Relaxed structures: P63/mmc Tl(10-11) on Cmc21 MoP2(010)

3 cells of Tl(10-11) on 4 of MoP2(010), with [01-1-1] along [20-1]; the film is strained by +0.1% and −4.9% in the plane and +4.4% along its normal. The learned potential PET-MAD placed the film on the substrate, for up to three pairs of terminations. DFT then relaxed up to 6 Å on each side of the interface, with the rest of the substrate held and the rest of the film rigid, and the same atoms of each slab alone.

The interface (Mo24P48Tl30), relaxed in r2SCAN+rVV10:
102
Lattice="6.3114 4.9901 0 -6.3114 4.9901 0 0 0 43.2" pbc="T T F"
P -1.584 3.589 7.058
P 1.571 3.589 7.058
P -1.584 8.579 7.058
P 1.571 8.579 7.058
Mo -3.158 4.972 8.41
Mo -0.003 4.972 8.41
Mo 3.153 4.972 8.41
Mo -0.003 9.962 8.41
P -1.581 1.905 8.46
P 1.575 1.905 8.46
P -1.581 6.895 8.46
P 1.575 6.895 8.46
P -4.737 4.399 10.143
P -1.581 4.399 10.143
P 1.574 4.399 10.143
P 4.73 4.399 10.143
Mo -0.005 2.489 10.374
Mo -3.161 7.479 10.374
Mo -0.005 7.479 10.374
Mo 3.151 7.479 10.374
P -4.74 5.998 11.579
P -1.584 5.998 11.579
P 1.571 5.998 11.579
P 4.727 5.998 11.579
P -3.156 3.476 12.671
P 0 3.476 12.671
P 3.156 3.476 12.671
P 0 8.466 12.671
Mo -4.734 4.99 13.87
Mo -1.578 4.99 13.87
Mo 1.578 4.99 13.87
Mo 4.733 4.99 13.87
P 0 1.903 14.14
P -3.156 6.893 14.14
P 0 6.893 14.14
P 3.156 6.893 14.14
P -3.156 4.398 15.689
P 0 4.398 15.689
P 3.156 4.398 15.689
P 0 9.388 15.689
Mo -1.578 2.495 15.959
Mo 1.578 2.495 15.959
Mo -1.578 7.485 15.959
Mo 1.578 7.485 15.959
P 0 0.981 17.158
P -3.156 5.971 17.158
P 0 5.971 17.158
P 3.156 5.971 17.158
P -1.58 3.496 18.253
P 1.576 3.497 18.255
P -1.58 8.485 18.253
P 1.576 8.486 18.253
Mo -0.005 0.007 19.471
Mo -3.157 4.994 19.475
Mo 0.001 4.988 19.485
Mo 3.147 4.989 19.482
P -1.585 1.912 19.704
P 1.581 1.915 19.704
P -1.582 6.9 19.704
P 1.574 6.9 19.708
P -4.737 4.402 21.288
P -1.572 4.396 21.316
P 4.716 4.397 21.297
P 1.573 4.424 21.356
Mo -3.166 2.507 21.469
Mo -0.002 2.491 21.479
Mo -3.158 7.478 21.475
Mo -0.004 7.492 21.473
P -4.713 6.055 22.7
P -1.571 6.057 22.706
P 4.706 6.051 22.693
P 1.582 6.073 22.771
Tl -0.124 8.907 24.17
Tl -3.099 3.882 24.288
Tl -0.004 2.805 24.537
Tl -3.076 7.493 24.875
Tl 3.427 5.639 25.327
Tl -0.016 5.789 25.279
Tl -5.16 5.627 26.686
Tl 1.53 7.522 27.488
Tl -1.478 2.567 27.638
Tl 1.496 3.951 27.644
Tl -2.079 5.742 27.715
Tl 4.84 4.039 27.924
Tl 2.788 2.362 30.193
Tl -3.523 4.026 30.193
Tl 2.788 5.689 30.193
Tl -0.196 0.7 30.521
Tl -0.196 4.026 30.521
Tl -0.196 7.353 30.521
Tl -2.059 2.358 32.988
Tl 4.252 4.021 32.988
Tl -2.059 5.685 32.988
Tl 1.234 2.366 33.241
Tl -5.077 4.03 33.241
Tl 1.234 5.693 33.241
Tl -0.609 0.701 35.789
Tl -0.609 4.027 35.789
Tl -0.609 7.354 35.789
Tl 2.646 4.024 36.008
Tl -3.666 5.688 36.008
Tl 2.646 7.351 36.008

The strained slab of P63/mmc Tl(10-11) alone (Tl30), relaxed in r2SCAN+rVV10:
30
Lattice="6.3114 4.9901 0 -6.3114 4.9901 0 0 0 25.6" pbc="T T F"
Tl -0.19 2.411 7.051
Tl -0.19 5.738 7.051
Tl -0.19 9.064 7.051
Tl -3.178 4.074 7.287
Tl 3.134 5.737 7.287
Tl -3.178 7.401 7.287
Tl 1.278 4.072 9.803
Tl -5.034 5.736 9.803
Tl 1.278 7.399 9.803
Tl -1.744 2.42 10.107
Tl 4.568 4.083 10.107
Tl -1.744 5.746 10.107
Tl 2.75 2.412 12.635
Tl -3.561 4.075 12.635
Tl 2.75 5.739 12.635
Tl -0.234 0.749 12.963
Tl -0.234 4.076 12.963
Tl -0.234 7.403 12.963
Tl -2.097 2.408 15.431
Tl 4.214 4.071 15.431
Tl -2.097 5.735 15.431
Tl 1.196 2.416 15.683
Tl -5.115 4.08 15.683
Tl 1.196 5.743 15.683
Tl -0.647 0.751 18.231
Tl -0.647 4.077 18.231
Tl -0.647 7.404 18.231
Tl 2.607 4.074 18.451
Tl -3.704 5.737 18.451
Tl 2.607 7.401 18.451
